Relaxed structures from a DFT study of Sn on Si's site at the 90° Shockley partial in Si (Fd-3m)

They can include metastable forms and reference structures, such as a clean host or a free molecule. Learned potentials proposed many of the starting structures, and made any amorphous part.

The defect in the dipole's cell (Si575Sn), relaxed in r2SCAN:
576
Lattice="18.8433 -18.9121 -0.0004 21.0148 18.9121 -0.0003 0 0 15.3992" pbc="T T T"
Si 23.084 -12.989 0.045
Si 18.671 -12.202 0.042
Si 25.256 -12.156 0.036
Si 11.946 -9.819 0.035
Si 14.181 -9.029 0.001
Si 9.705 -5.783 0.049
Si 30.715 5.961 0.047
Si 26.253 9.062 0
Si 28.491 9.867 0.034
Si 15.17 12.167 0.036
Si 21.754 12.212 0.042
Si 17.345 12.995 0.046
Si 21.011 -16.15 0.107
Si 16.559 -15.351 0.097
Si 16.456 -12.99 0.051
Si 7.473 -6.647 0.054
Si 9.695 -3.367 0.069
Si 31.779 -2.877 0.128
Si 5.066 -2.744 0.112
Si 35.364 2.751 0.113
Si 8.648 2.899 0.128
Sn 30.708 3.364 0.084
Si 4.343 3.57 0.104
Si 32.97 6.705 0.054
Si 23.969 13 0.051
Si 17.248 15.346 0.104
Si 23.871 15.36 0.097
Si 19.422 16.16 0.107
Si 37.948 -0.394 0.2
Si 2.482 0.405 0.199
Si 4.739 -0.389 0.265
Si 35.689 0.394 0.266
Si 31.343 -0.592 0.537
Si 9.09 0.621 0.534
Si 29.063 -0.612 1.417
Si 11.359 0.63 1.422
Si 15.742 -0.394 1.687
Si 18.004 0.396 1.748
Si 24.665 0.402 1.691
Si 26.371 -5.923 1.839
Si 26.433 -3.585 1.799
Si 13.148 -3.469 1.823
Si 19.897 -3.541 1.823
Si 28.65 -2.896 1.781
Si 15.448 -2.738 1.816
Si 22.132 -2.737 1.812
Si 22.406 -0.387 1.75
Si 18.281 2.745 1.811
Si 24.938 2.751 1.83
Si 11.775 2.911 1.782
Si 27.227 3.481 1.839
Si 13.989 3.597 1.799
Si 20.516 3.551 1.823
Si 14.053 5.935 1.839
Si 15.296 -9.834 1.931
Si 21.947 -9.842 1.916
Si 28.521 -9.796 1.862
Si 17.528 -9.052 1.918
Si 24.143 -9.036 1.905
Si 30.739 -6.788 1.857
Si 17.559 -6.689 1.874
Si 24.165 -6.693 1.862
Si 19.792 -5.899 1.864
Si 13.086 -5.848 1.88
Si 20.628 5.91 1.864
Si 27.333 5.866 1.875
Si 16.258 6.703 1.862
Si 22.861 6.702 1.874
Si 9.686 6.8 1.857
Si 16.282 9.047 1.905
Si 22.897 9.065 1.918
Si 11.904 9.809 1.862
Si 18.478 9.852 1.917
Si 25.128 9.851 1.931
Si 17.701 -16.142 2.031
Si 19.896 -15.347 2.023
Si 13.093 -13.011 1.987
Si 19.788 -12.992 1.973
Si 15.321 -12.206 1.971
Si 21.985 -12.196 1.964
Si 10.814 -9.015 1.963
Si 10.827 -6.612 1.963
Si 32.917 -5.982 1.966
Si 6.316 -5.88 1.985
Si 32.859 -3.65 2.04
Si 6.244 -3.509 2.024
Si 34.996 -2.774 2.042
Si 8.465 -2.645 2.031
Si 5.44 2.771 2.039
Si 34.226 3.526 2.048
Si 7.568 3.663 2.041
Si 7.508 5.994 1.967
Si 29.583 6.672 1.98
Si 29.599 9.065 1.976
Si 18.443 12.205 1.965
Si 25.106 12.221 1.97
Si 20.64 13.003 1.973
Si 20.536 15.358 2.024
Si 22.732 16.153 2.03
Si 1.412 -0.399 2.118
Si 39.019 0.41 2.118
Si 34.64 -0.433 2.221
Si 5.806 0.424 2.213
Si 32.054 2.605 2.168
Si 8.085 -0.308 2.393
Si 32.364 0.272 2.425
Si 12.373 -0.302 3.417
Si 28.048 0.313 3.414
Si 25.752 -0.396 3.586
Si 14.666 0.407 3.587
Si 29.649 -3.751 3.733
Si 16.55 -3.537 3.747
Si 23.202 -3.529 3.739
Si 18.811 -2.75 3.744
Si 25.425 -2.739 3.715
Si 12.024 -2.643 3.74
Si 19.077 -0.399 3.681
Si 21.332 0.408 3.681
Si 14.995 2.75 3.716
Si 28.399 2.654 3.735
Si 21.592 2.76 3.749
Si 17.216 3.54 3.74
Si 10.773 3.76 3.732
Si 18.641 -9.838 3.848
Si 25.226 -9.824 3.834
Si 20.855 -9.046 3.836
Si 27.422 -9.049 3.789
Si 14.198 -6.664 3.809
Si 20.885 -6.688 3.793
Si 27.424 -6.73 3.769
Si 29.644 -6.055 3.77
Si 16.452 -5.9 3.794
Si 23.099 -5.885 3.782
Si 23.847 3.55 3.757
Si 17.323 5.896 3.782
Si 23.966 5.913 3.795
Si 10.78 6.064 3.77
Si 12.998 6.74 3.768
Si 19.537 6.699 3.794
Si 26.223 6.678 3.808
Si 13.002 9.06 3.789
Si 19.571 9.057 3.837
Si 15.199 9.834 3.834
Si 21.785 9.852 3.848
Si 16.461 -12.986 3.902
Si 23.084 -12.99 3.895
Si 18.675 -12.198 3.892
Si 25.256 -12.157 3.885
Si 11.93 -9.843 3.885
Si 14.17 -9.045 3.851
Si 7.47 -6.64 3.91
Si 9.704 -5.781 3.901
Si 9.695 -3.366 3.92
Si 30.723 5.801 3.897
Si 32.952 6.669 3.906
Si 26.253 9.061 3.852
Si 28.487 9.879 3.895
Si 15.17 12.168 3.885
Si 21.754 12.212 3.892
Si 17.345 12.996 3.897
Si 23.969 13.001 3.901
Si 23.871 15.36 3.947
Si 21.011 -16.15 3.956
Si 16.581 -15.344 3.957
Si 31.779 -2.905 3.986
Si 5.066 -2.744 3.962
Si 2.483 0.405 4.049
Si 35.394 2.76 3.977
Si 8.648 2.899 3.977
Si 30.736 3.379 3.954
Si 4.343 3.57 3.953
Si 17.247 15.347 3.958
Si 19.422 16.16 3.958
Si 4.739 -0.389 4.115
Si 37.954 -0.394 4.052
Si 35.699 0.4 4.118
Si 31.336 -0.633 4.402
Si 9.09 0.621 4.383
Si 29.06 -0.622 5.27
Si 11.359 0.63 5.272
Si 15.74 -0.395 5.537
Si 24.676 0.406 5.536
Si 26.431 -3.586 5.648
Si 28.646 -2.903 5.631
Si 22.413 -0.385 5.598
Si 18.002 0.395 5.599
Si 11.774 2.911 5.631
Si 13.988 3.597 5.648
Si 28.521 -9.797 5.711
Si 30.739 -6.789 5.707
Si 17.559 -6.69 5.724
Si 24.164 -6.692 5.712
Si 13.084 -5.852 5.729
Si 19.792 -5.899 5.714
Si 26.37 -5.924 5.689
Si 13.147 -3.471 5.673
Si 19.9 -3.54 5.672
Si 15.447 -2.74 5.666
Si 22.136 -2.734 5.661
Si 18.277 2.745 5.663
Si 24.97 2.751 5.664
Si 27.274 3.483 5.668
Si 20.511 3.551 5.677
Si 14.052 5.935 5.689
Si 20.628 5.91 5.714
Si 27.338 5.864 5.727
Si 16.258 6.703 5.711
Si 22.861 6.703 5.725
Si 9.687 6.8 5.707
Si 11.905 9.808 5.712
Si 13.094 -13.016 5.836
Si 19.79 -12.99 5.823
Si 15.321 -12.207 5.821
Si 21.987 -12.195 5.814
Si 15.295 -9.836 5.781
Si 21.948 -9.841 5.766
Si 17.527 -9.052 5.767
Si 10.814 -9.022 5.811
Si 24.144 -9.036 5.755
Si 10.826 -6.617 5.812
Si 32.92 -5.989 5.819
Si 6.314 -5.876 5.838
Si 7.509 5.994 5.816
Si 29.597 6.632 5.81
Si 16.281 9.047 5.754
Si 29.608 9.039 5.81
Si 22.896 9.065 5.768
Si 25.128 9.85 5.781
Si 18.477 9.852 5.767
Si 18.443 12.206 5.815
Si 25.105 12.221 5.821
Si 20.639 13.003 5.823
Si 17.712 -16.14 5.886
Si 19.905 -15.346 5.877
Si 32.862 -3.66 5.896
Si 6.243 -3.506 5.876
Si 34.989 -2.761 5.89
Si 8.465 -2.644 5.881
Si 31.961 2.659 5.9
Si 5.442 2.771 5.888
Si 34.186 3.523 5.875
Si 7.57 3.663 5.89
Si 20.536 15.359 5.875
Si 22.732 16.153 5.88
Si 1.415 -0.399 5.969
Si 39.023 0.41 5.97
Si 34.624 -0.413 6.064
Si 5.807 0.425 6.063
Si 8.086 -0.307 6.243
Si 32.342 0.318 6.249
Si 12.371 -0.303 7.267
Si 28.049 0.313 7.266
Si 25.753 -0.395 7.436
Si 14.664 0.406 7.436
Si 19.08 -0.399 7.529
Si 21.336 0.409 7.528
Si 27.423 -9.048 7.639
Si 20.885 -6.688 7.643
Si 27.426 -6.729 7.618
Si 29.645 -6.053 7.62
Si 16.452 -5.9 7.643
Si 23.099 -5.885 7.632
Si 29.651 -3.749 7.582
Si 16.551 -3.538 7.596
Si 23.202 -3.528 7.589
Si 18.812 -2.75 7.593
Si 25.425 -2.738 7.565
Si 12.023 -2.644 7.589
Si 14.991 2.749 7.565
Si 28.398 2.656 7.587
Si 21.605 2.76 7.593
Si 17.211 3.54 7.589
Si 23.868 3.549 7.595
Si 10.773 3.759 7.583
Si 17.321 5.896 7.632
Si 23.97 5.912 7.643
Si 10.779 6.064 7.62
Si 12.998 6.74 7.619
Si 19.536 6.7 7.643
Si 13.002 9.059 7.639
Si 23.086 -12.989 7.745
Si 18.674 -12.199 7.742
Si 25.258 -12.156 7.735
Si 11.93 -9.847 7.735
Si 18.64 -9.839 7.697
Si 25.227 -9.822 7.684
Si 14.169 -9.046 7.701
Si 20.854 -9.046 7.686
Si 14.197 -6.665 7.658
Si 9.704 -5.784 7.749
Si 30.719 5.799 7.748
Si 26.225 6.677 7.657
Si 19.57 9.058 7.686
Si 26.255 9.059 7.7
Si 15.2 9.831 7.686
Si 21.784 9.853 7.697
Si 28.493 9.861 7.734
Si 15.172 12.163 7.738
Si 21.753 12.212 7.742
Si 17.343 13 7.746
Si 21.02 -16.149 7.806
Si 16.563 -15.347 7.797
Si 16.46 -12.987 7.751
Si 7.473 -6.651 7.754
Si 9.694 -3.368 7.769
Si 31.778 -2.891 7.828
Si 5.065 -2.741 7.812
Si 35.366 2.759 7.812
Si 8.648 2.899 7.828
Si 30.729 3.382 7.771
Si 4.349 3.572 7.804
Si 32.951 6.665 7.754
Si 23.968 13.001 7.751
Si 17.244 15.353 7.805
Si 23.871 15.361 7.797
Si 19.42 16.162 7.807
Si 37.949 -0.392 7.899
Si 2.486 0.406 7.899
Si 4.741 -0.387 7.965
Si 35.691 0.402 7.965
Si 31.338 -0.612 8.237
Si 9.089 0.622 8.234
Si 29.064 -0.62 9.12
Si 11.359 0.63 9.122
Si 15.74 -0.395 9.385
Si 22.412 -0.385 9.446
Si 18.002 0.395 9.446
Si 24.675 0.405 9.385
Si 26.37 -5.924 9.538
Si 26.432 -3.585 9.498
Si 13.147 -3.471 9.522
Si 19.899 -3.54 9.522
Si 28.647 -2.902 9.481
Si 15.447 -2.74 9.515
Si 22.135 -2.734 9.51
Si 18.277 2.745 9.508
Si 24.969 2.751 9.514
Si 11.774 2.911 9.482
Si 27.273 3.482 9.521
Si 13.988 3.597 9.499
Si 20.511 3.551 9.517
Si 14.052 5.935 9.539
Si 15.295 -9.836 9.63
Si 21.948 -9.841 9.616
Si 28.521 -9.797 9.561
Si 17.527 -9.053 9.617
Si 24.144 -9.036 9.604
Si 30.739 -6.789 9.556
Si 17.559 -6.69 9.573
Si 24.165 -6.692 9.561
Si 13.084 -5.852 9.578
Si 19.792 -5.899 9.563
Si 20.628 5.91 9.562
Si 27.338 5.864 9.578
Si 16.258 6.703 9.563
Si 22.861 6.703 9.571
Si 9.687 6.799 9.557
Si 16.281 9.046 9.606
Si 22.896 9.066 9.616
Si 11.905 9.808 9.562
Si 18.477 9.852 9.616
Si 25.128 9.851 9.628
Si 17.711 -16.141 9.723
Si 19.904 -15.346 9.719
Si 13.094 -13.016 9.684
Si 19.79 -12.99 9.672
Si 15.321 -12.207 9.67
Si 21.987 -12.195 9.663
Si 10.814 -9.022 9.66
Si 10.826 -6.617 9.661
Si 32.919 -5.986 9.666
Si 6.315 -5.876 9.681
Si 32.859 -3.655 9.739
Si 6.243 -3.506 9.722
Si 34.988 -2.76 9.74
Si 8.465 -2.644 9.73
Si 31.962 2.657 9.712
Si 5.442 2.772 9.74
Si 34.187 3.523 9.722
Si 7.57 3.663 9.741
Si 7.509 5.994 9.667
Si 29.597 6.632 9.662
Si 29.609 9.039 9.66
Si 18.443 12.206 9.663
Si 25.105 12.222 9.669
Si 20.639 13.003 9.673
Si 20.536 15.359 9.722
Si 22.732 16.153 9.729
Si 1.415 -0.398 9.817
Si 39.023 0.411 9.816
Si 34.623 -0.412 9.914
Si 5.807 0.425 9.914
Si 8.086 -0.308 10.093
Si 32.341 0.319 10.095
Si 12.373 -0.302 11.116
Si 28.045 0.31 11.114
Si 25.749 -0.397 11.286
Si 14.666 0.407 11.286
Si 29.648 -3.754 11.431
Si 16.55 -3.537 11.446
Si 23.201 -3.529 11.439
Si 18.811 -2.75 11.442
Si 25.423 -2.74 11.414
Si 12.024 -2.643 11.439
Si 19.077 -0.399 11.377
Si 21.331 0.408 11.375
Si 14.995 2.75 11.415
Si 28.397 2.651 11.438
Si 21.592 2.76 11.436
Si 17.216 3.54 11.438
Si 23.846 3.551 11.433
Si 10.773 3.76 11.433
Si 18.64 -9.839 11.547
Si 25.226 -9.824 11.534
Si 27.422 -9.05 11.488
Si 20.855 -9.046 11.535
Si 14.198 -6.664 11.508
Si 20.885 -6.688 11.493
Si 27.424 -6.731 11.468
Si 29.643 -6.057 11.469
Si 16.452 -5.9 11.493
Si 23.099 -5.886 11.481
Si 17.323 5.896 11.482
Si 23.966 5.913 11.49
Si 10.78 6.064 11.471
Si 12.998 6.74 11.469
Si 19.537 6.699 11.492
Si 26.222 6.68 11.506
Si 13.002 9.06 11.489
Si 19.571 9.057 11.535
Si 26.253 9.062 11.548
Si 15.199 9.834 11.535
Si 21.785 9.852 11.547
Si 16.58 -15.345 11.637
Si 16.461 -12.986 11.6
Si 23.084 -12.99 11.595
Si 18.675 -12.198 11.591
Si 25.256 -12.157 11.585
Si 11.93 -9.844 11.584
Si 14.17 -9.045 11.55
Si 7.471 -6.64 11.598
Si 9.705 -5.781 11.597
Si 9.695 -3.366 11.618
Si 35.392 2.761 11.648
Si 30.737 3.377 11.588
Si 30.722 5.799 11.599
Si 32.952 6.668 11.602
Si 28.487 9.879 11.574
Si 15.17 12.168 11.587
Si 21.754 12.212 11.591
Si 17.344 12.998 11.594
Si 23.969 13.001 11.6
Si 23.871 15.36 11.646
Si 21.011 -16.15 11.656
Si 31.774 -2.898 11.674
Si 5.066 -2.744 11.661
Si 37.952 -0.394 11.746
Si 2.482 0.405 11.749
Si 8.648 2.899 11.679
Si 4.343 3.57 11.654
Si 17.247 15.348 11.651
Si 19.422 16.16 11.655
Si 4.739 -0.389 11.814
Si 35.698 0.402 11.81
Si 31.333 -0.623 12.08
Si 9.09 0.621 12.084
Si 29.056 -0.624 12.969
Si 11.359 0.63 12.972
Si 15.742 -0.394 13.236
Si 24.665 0.402 13.232
Si 26.429 -3.588 13.348
Si 28.646 -2.905 13.33
Si 22.405 -0.387 13.294
Si 18.003 0.396 13.297
Si 24.938 2.752 13.347
Si 11.775 2.912 13.332
Si 27.225 3.486 13.343
Si 13.989 3.597 13.348
Si 28.521 -9.796 13.411
Si 30.739 -6.787 13.407
Si 17.559 -6.689 13.423
Si 24.163 -6.694 13.411
Si 19.792 -5.9 13.413
Si 26.369 -5.926 13.388
Si 13.086 -5.848 13.428
Si 13.148 -3.469 13.372
Si 19.897 -3.54 13.371
Si 15.449 -2.738 13.365
Si 22.132 -2.736 13.359
Si 18.281 2.745 13.36
Si 20.515 3.551 13.37
Si 14.053 5.935 13.389
Si 20.628 5.91 13.412
Si 27.333 5.868 13.428
Si 16.258 6.703 13.412
Si 22.861 6.702 13.422
Si 9.686 6.8 13.407
Si 11.904 9.809 13.412
Si 13.093 -13.012 13.532
Si 19.788 -12.992 13.523
Si 15.321 -12.206 13.519
Si 21.985 -12.197 13.513
Si 15.296 -9.834 13.48
Si 21.947 -9.843 13.466
Si 17.527 -9.052 13.466
Si 10.815 -9.015 13.508
Si 24.143 -9.037 13.454
Si 10.827 -6.612 13.51
Si 32.917 -5.981 13.517
Si 6.316 -5.88 13.533
Si 32.049 2.603 13.451
Si 7.508 5.994 13.516
Si 29.585 6.671 13.49
Si 16.282 9.047 13.455
Si 22.897 9.065 13.466
Si 29.601 9.064 13.495
Si 18.478 9.852 13.466
Si 25.128 9.851 13.479
Si 18.443 12.205 13.513
Si 25.106 12.222 13.519
Si 20.64 13.003 13.523
Si 17.701 -16.142 13.579
Si 19.897 -15.348 13.573
Si 32.859 -3.649 13.591
Si 6.244 -3.509 13.573
Si 34.995 -2.771 13.587
Si 8.465 -2.645 13.58
Si 5.44 2.771 13.589
Si 34.221 3.525 13.552
Si 7.568 3.663 13.591
Si 20.536 15.358 13.573
Si 22.732 16.153 13.579
Si 1.412 -0.399 13.667
Si 39.019 0.409 13.667
Si 34.64 -0.428 13.756
Si 5.806 0.424 13.763
Si 8.086 -0.308 13.943
Si 32.367 0.292 13.924
Si 12.373 -0.302 14.966
Si 27.998 0.269 14.963
Si 25.718 -0.422 15.136
Si 14.666 0.407 15.136
Si 19.08 -0.397 15.229
Si 21.335 0.409 15.228
Si 27.423 -9.047 15.338
Si 20.88 -6.693 15.343
Si 27.427 -6.727 15.318
Si 29.646 -6.05 15.32
Si 16.457 -5.893 15.343
Si 23.093 -5.893 15.332
Si 29.654 -3.744 15.282
Si 16.553 -3.533 15.296
Si 23.19 -3.54 15.289
Si 25.408 -2.758 15.265
Si 18.813 -2.748 15.293
Si 12.024 -2.643 15.289
Si 28.219 2.6 15.276
Si 14.995 2.75 15.265
Si 21.601 2.761 15.292
Si 17.217 3.54 15.289
Si 23.86 3.55 15.295
Si 10.773 3.759 15.282
Si 17.323 5.896 15.332
Si 23.966 5.912 15.342
Si 10.78 6.064 15.32
Si 12.998 6.74 15.318
Si 19.537 6.699 15.342
Si 13.002 9.06 15.339
Si 18.637 -9.842 15.397
Si 25.227 -9.822 15.384
Si 20.851 -9.05 15.386
Si 14.204 -6.653 15.358
Si 26.22 6.681 15.356
Si 19.571 9.057 15.386
Si 15.199 9.834 15.384
Si 21.786 9.852 15.397
